Relaxed structures: Y3SiN4Br

In Y3SiN4Br, one Y atom in 12 was replaced by Sc, In or Hf. All runs used one cell of 36 atoms, in which the atoms and the lattice relaxed.

Y3SiN4Br (P-43m), relaxed in PBE (VASP):
{"group": "P-43m", "cell": {"a": 5.246}, "sites": [["Br", "1a", 0, 0, 0], ["N", "4e", 0.2987, 0.2987, 0.7013], ["Si", "1b", 0.5, 0.5, 0.5], ["Y", "3d", 0, 0, 0.5]]}

Sc substituting for Y in Y3SiN4Br (P-43m), 1 in 12, relaxed in PBE (VASP):
{"group": "I-42m", "cell": {"a": 10.481, "c": 10.393}, "sites": [["Br", "4d", 0, 0.5, 0.25], ["Br", "4e", 0, 0, 0.2556], ["N", "8i", 0.1452, 0.1452, 0.4078], ["N", "8i", 0.1507, 0.1507, 0.8973], ["N", "16j", 0.1478, 0.3493, 0.1018], ["Sc", "2b", 0, 0, 0.5], ["Si", "8i", 0.2496, 0.2496, 0.5016], ["Y", "2a", 0, 0, 0], ["Y", "4c", 0, 0.5, 0], ["Y", "16j", 0.0019, 0.2496, 0.7462]]}

In substituting for Y in Y3SiN4Br (P-43m), 1 in 12, relaxed in PBE (VASP):
{"group": "I-42m", "cell": {"a": 10.479, "c": 10.519}, "sites": [["Br", "4d", 0, 0.5, 0.25], ["Br", "4e", 0, 0, 0.2472], ["In", "2b", 0, 0, 0.5], ["N", "8i", 0.1494, 0.1494, 0.4008], ["N", "8i", 0.1512, 0.1512, 0.8983], ["N", "16j", 0.1486, 0.3497, 0.1019], ["Si", "8i", 0.2496, 0.2496, 0.0019], ["Y", "2a", 0, 0, 0], ["Y", "4c", 0, 0.5, 0], ["Y", "16j", 0.0028, 0.2496, 0.7468]]}

Hf substituting for Y in Y3SiN4Br (P-43m), 1 in 12, spin-polarized, relaxed in PBE (VASP):
{"group": "I-42m", "cell": {"a": 10.458, "c": 10.456}, "sites": [["Br", "4d", 0, 0.5, 0.25], ["Br", "4e", 0, 0, 0.2502], ["Hf", "2b", 0, 0, 0.5], ["N", "8i", 0.1396, 0.1396, 0.4143], ["N", "8i", 0.1545, 0.1545, 0.8957], ["N", "16j", 0.1474, 0.349, 0.1019], ["Si", "8i", 0.248, 0.248, 0.5036], ["Y", "2a", 0, 0, 0], ["Y", "4c", 0, 0.5, 0], ["Y", "16j", 0.0058, 0.2496, 0.7447]]}
